Relaxed point defects in Ba2HfTaO6 (P63/mmc)

Each is one defect in a periodic cell, named by the atoms that it adds and removes. Nearby atoms may have rearranged, and its site needn't be the most stable one. Unless it was free, the lattice is the bulk crystal's, which may come from another functional.

One O vacancy (Ba24Hf12O71Ta12), relaxed in r2SCAN:
119
Lattice="-8.9264 -5.1537 0 8.9264 -5.1537 0 0 0 18.9321" pbc="T T T"
Ba 0 -10.303 0.002
O -1.487 -7.733 -0.001
O 1.487 -7.733 -0.001
O -5.957 -5.162 0.019
O 5.957 -5.162 0.019
Ba -2.974 -5.149 -0.001
Ba 2.974 -5.149 -0.001
O -1.487 -2.575 0.004
O 1.487 -2.575 0.004
Hf -2.982 -8.582 1.149
Hf 2.982 -8.582 1.149
Hf 0 -3.436 1.152
O -1.475 -9.415 2.394
O 1.475 -9.415 2.394
O -2.988 -6.865 2.368
O 2.988 -6.865 2.368
O -4.461 -4.289 2.387
O -1.487 -4.317 2.37
O 1.487 -4.317 2.37
O 4.461 -4.289 2.387
O 0 -1.759 2.416
Ba 0 -6.847 2.556
Ba -2.968 -1.716 2.601
Ba 2.968 -1.716 2.601
Ta 0 -10.276 3.461
Ta -2.975 -5.156 3.469
Ta 2.975 -5.156 3.469
O -4.41 -5.978 4.733
O -1.551 -6.014 4.733
O 1.551 -6.014 4.733
O 4.41 -5.978 4.733
O -7.493 -5.934 4.733
O 7.493 -5.934 4.733
O -2.93 -3.503 4.733
O 2.93 -3.503 4.733
Ba -5.954 -3.438 4.733
Ba 0 -3.427 4.733
Ba 5.954 -3.438 4.733
Ta 0 -10.276 6.005
Ta -2.975 -5.156 5.997
Ta 2.975 -5.156 5.997
Ba 0 -6.847 6.91
Ba -2.968 -1.716 6.866
Ba 2.968 -1.716 6.866
O 0 -1.759 7.05
O -1.475 -9.415 7.072
O 1.475 -9.415 7.072
O -2.988 -6.865 7.098
O 2.988 -6.865 7.098
O -4.461 -4.289 7.079
O -1.487 -4.317 7.096
O 1.487 -4.317 7.096
O 4.461 -4.289 7.079
Hf -2.982 -8.582 8.317
Hf 2.982 -8.582 8.317
Hf 0 -3.436 8.314
O -5.957 -5.162 9.447
O 5.957 -5.162 9.447
Ba 0 -10.303 9.464
O -1.487 -7.733 9.468
O 1.487 -7.733 9.468
O 0 -5.154 9.476
Ba -2.974 -5.149 9.467
Ba 2.974 -5.149 9.467
O -4.464 -2.585 9.476
O -1.487 -2.575 9.462
O 1.487 -2.575 9.462
O 4.464 -2.585 9.476
Hf -5.953 -6.868 10.611
Hf 0 -6.871 10.617
Hf 5.953 -6.868 10.611
O 0 -8.589 11.848
O -7.44 -6.009 11.843
O -4.466 -6.004 11.842
O -1.49 -6.016 11.85
O 1.49 -6.016 11.85
O 4.466 -6.004 11.842
O 7.44 -6.009 11.843
O -2.97 -3.432 11.849
O 2.97 -3.432 11.849
Ba -2.977 -8.585 12.056
Ba 2.977 -8.585 12.056
Ba 0 -3.434 12.054
Ta 0 -10.305 12.935
Ta -2.976 -5.15 12.935
Ta 2.976 -5.15 12.935
Ba -5.951 -6.868 14.199
Ba 0 -6.869 14.199
Ba 5.951 -6.868 14.199
O -2.984 -6.806 14.199
O 2.984 -6.806 14.199
O -7.493 -4.326 14.199
O -4.409 -4.323 14.199
O -1.541 -4.327 14.199
O 1.541 -4.327 14.199
O 4.409 -4.323 14.199
O 7.493 -4.326 14.199
O 0 -1.653 14.199
Ta 0 -10.305 15.463
Ta -2.976 -5.15 15.463
Ta 2.976 -5.15 15.463
Ba -2.977 -8.585 16.342
Ba 2.977 -8.585 16.342
Ba 0 -3.434 16.344
O 0 -8.589 16.55
O -1.49 -6.016 16.548
O 1.49 -6.016 16.548
O -2.97 -3.432 16.549
O 2.97 -3.432 16.549
O -7.44 -6.009 16.556
O -4.466 -6.004 16.556
O 4.466 -6.004 16.556
O 7.44 -6.009 16.556
Hf -5.953 -6.868 17.787
Hf 0 -6.871 17.781
Hf 5.953 -6.868 17.787
O 0 -5.154 18.922
O -4.464 -2.585 18.922
O 4.464 -2.585 18.922
